Relaxed structures: Pt(001) on MgO(001) (rock salt structure)

The metal film is strained to fit the substrate, and the learned potential PET-MAD placed it. DFT then relaxed the substrate's upper half and the film's two nearest planes, with the rest of the film rigid.

The substrate's slab alone (32 Mg and 32 O atoms), relaxed in r2SCAN+rVV10:
64
Lattice="5.9329 5.9329 0 -5.9329 5.9329 0 0 0 25.9091" pbc="T T F"
Mg 0 0 5.54
O -1.483 1.483 5.5
O 1.483 1.483 5.5
Mg -2.967 2.966 5.54
Mg 0 2.966 5.54
Mg 2.967 2.966 5.54
O -4.45 4.45 5.5
O -1.483 4.45 5.5
O 1.483 4.45 5.5
O 4.45 4.45 5.5
Mg -2.966 5.933 5.54
Mg 0 5.933 5.54
Mg 2.966 5.933 5.54
O -1.483 7.416 5.5
O 1.483 7.416 5.5
Mg 0 8.899 5.54
O 0 0 7.622
Mg -1.483 1.483 7.622
Mg 1.483 1.483 7.622
O -2.966 2.966 7.622
O 0 2.966 7.622
O 2.966 2.966 7.622
Mg -4.45 4.45 7.622
Mg -1.483 4.45 7.622
Mg 1.483 4.45 7.622
Mg 4.45 4.45 7.622
O -2.966 5.933 7.622
O 0 5.933 7.622
O 2.966 5.933 7.622
Mg -1.483 7.416 7.622
Mg 1.483 7.416 7.622
O 0 8.899 7.622
Mg 0 0 9.72
O -1.483 1.483 9.72
O 1.483 1.483 9.72
Mg -2.966 2.966 9.72
Mg 0 2.966 9.72
Mg 2.966 2.966 9.72
O -4.45 4.45 9.72
O -1.483 4.45 9.72
O 1.483 4.45 9.72
O 4.45 4.45 9.72
Mg -2.966 5.933 9.72
Mg 0 5.933 9.72
Mg 2.966 5.933 9.72
O -1.483 7.416 9.72
O 1.483 7.416 9.72
Mg 0 8.899 9.72
O 0 0 11.841
Mg -1.483 1.483 11.801
Mg 1.483 1.483 11.801
O -2.967 2.966 11.841
O 0 2.966 11.841
O 2.966 2.967 11.841
Mg -4.45 4.45 11.801
Mg -1.483 4.45 11.801
Mg 1.483 4.45 11.801
Mg 4.45 4.45 11.801
O -2.967 5.933 11.841
O 0 5.933 11.841
O 2.966 5.933 11.841
Mg -1.483 7.416 11.801
Mg 1.483 7.416 11.801
O 0 8.899 11.841

The strained film alone (36 Pt atoms), relaxed in r2SCAN+rVV10:
36
Lattice="5.9329 5.9329 0 -5.9329 5.9329 0 0 0 25.9091" pbc="T T F"
Pt 0.095 1.843 14.264
Pt -1.883 3.821 14.264
Pt 2.072 3.821 14.264
Pt -3.861 5.798 14.264
Pt 0.095 5.798 14.264
Pt 4.05 5.798 14.264
Pt -1.883 7.776 14.264
Pt 2.072 7.776 14.264
Pt 0.095 9.754 14.264
Pt 0.095 3.822 16.154
Pt -1.882 5.8 16.154
Pt 2.073 5.8 16.154
Pt -3.86 7.777 16.154
Pt 0.095 7.777 16.154
Pt 4.051 7.777 16.154
Pt -1.882 9.755 16.154
Pt 2.073 9.755 16.154
Pt 0.096 11.733 16.154
Pt 0.097 1.847 18.061
Pt -1.88 3.825 18.061
Pt 2.075 3.825 18.061
Pt -3.858 5.803 18.061
Pt 0.097 5.803 18.061
Pt 4.052 5.803 18.061
Pt -1.881 7.78 18.061
Pt 2.075 7.78 18.061
Pt 0.097 9.758 18.061
Pt 0.097 3.825 20.024
Pt -1.881 5.803 20.024
Pt 2.075 5.803 20.024
Pt -3.858 7.78 20.024
Pt 0.097 7.78 20.024
Pt 4.052 7.78 20.024
Pt -1.881 9.758 20.024
Pt 2.075 9.758 20.024
Pt 0.097 11.736 20.024
